Relaxed structures: Pnma IrGe(001) on Fm-3m Cu(100)

2 cells of IrGe(001) on 6 of Cu(100), with [010] along [001]; the film is strained by +0.5% and −3.7% in the plane and +1.7% along its normal. The learned potential PET-MAD placed the film on the substrate, for up to three pairs of terminations. DFT then relaxed up to 6 Å on each side of the interface, with the rest of the substrate held and the rest of the film rigid, and the same atoms of each slab alone.

The strained slab of Pnma IrGe(001) alone (16 Ge and 16 Ir atoms), relaxed in r2SCAN+rVV10:
32
Lattice="2.5239 2.5239 0 -7.5718 7.5718 0 0 0 25.6" pbc="T T F"
Ge -0.909 3.421 7.101
Ge -4.694 7.207 7.101
Ir 1.462 3.575 7.847
Ir -2.324 7.361 7.847
Ir -0.469 5.505 8.283
Ir -4.255 9.291 8.283
Ge 0.945 1.568 9.147
Ge -2.841 5.354 9.147
Ge 0.731 4.309 10.117
Ge -3.055 8.095 10.117
Ir -1.673 4.192 10.956
Ir -5.459 7.978 10.956
Ir 0.215 2.3 11.463
Ir -3.571 6.087 11.462
Ge -1.14 6.183 12.307
Ge -4.926 9.969 12.307
Ge -0.974 3.474 13.3
Ge -4.76 7.26 13.3
Ir 1.466 3.562 14.136
Ir -2.319 7.348 14.136
Ir -0.431 5.455 14.658
Ir -4.217 9.241 14.658
Ge 0.94 1.562 15.495
Ge -2.846 5.348 15.495
Ge 0.737 4.299 16.468
Ge -3.049 8.085 16.468
Ir -1.656 4.169 17.314
Ir -5.442 7.955 17.314
Ir 0.21 2.303 17.772
Ir -3.576 6.089 17.772
Ge -1.185 6.219 18.501
Ge -4.971 10.005 18.501
